Relaxed surfaces of CsLa4Ni9ZnGe10 (Cc)

Miller indices refer to the conventional cell with roughly a = 54.0 Å, b = 4.2 Å, c = 8.3 Å, beta = 94.4°. A slab's termination, or an adsorbate's site, needn't be the most stable one. Unless it was free, the lattice is the bulk crystal's, which may come from another functional.

A (100) slab (2 Cs, 20 Ge, 8 La, 18 Ni and 2 Zn atoms), relaxed in r2SCAN with the first 32 atoms held:
50
Lattice="4.2081 0 0 0 8.3466 0 0 0 40.7304" pbc="T T F"
Ge 4.145 0.312 12.916
Ge 0.063 4.485 12.916
Ni 2.024 0.385 14.03
Ni 4.17 2.391 14.023
Ni 2.184 4.558 14.03
Ni 0.038 6.564 14.023
Ge 2.077 2.463 15.16
Ge 2.131 6.636 15.16
La 4.203 0.361 16.507
La 0.005 4.534 16.507
Ge 2.106 2.446 17.783
Ge 2.102 6.619 17.783
Ni 2.105 0.356 19.087
Zn 0.004 2.457 19.081
Ni 2.103 4.529 19.087
Zn 4.205 6.63 19.081
Ge 0.001 0.37 20.389
Ge 4.208 4.544 20.389
La 2.11 2.455 21.658
La 2.098 6.629 21.658
Ge 4.191 0.379 23.009
Ge 0.017 4.552 23.009
Ni 2.082 0.327 24.131
Ni 2.126 4.5 24.131
Ni 0.069 2.472 24.153
Ni 4.139 6.645 24.153
Ge 2.159 2.42 25.253
Ge 2.049 6.594 25.253
La 4.19 0.332 26.552
La 0.018 4.506 26.552
Ge 2.407 2.496 28.116
Ge 1.801 6.669 28.116
Ge 2.561 1.992 8.219
Ge 1.647 6.165 8.219
Ni 0.456 2.431 9.093
Ni 2.479 4.157 9.093
Ni 3.752 6.605 9.093
Ni 1.729 8.33 9.093
Ge 3.897 0.383 10.042
Ge 0.311 4.557 10.042
La 2.074 2.401 11.615
La 2.134 6.574 11.615
Ni 2.471 0.382 29.088
Ni 0.354 2.122 29.077
Ni 1.738 4.555 29.088
Ni 3.854 6.295 29.077
Ge 3.874 4.164 30.038
Ge 0.334 8.337 30.038
Cs 2.095 2.122 32.255
Cs 2.113 6.296 32.255
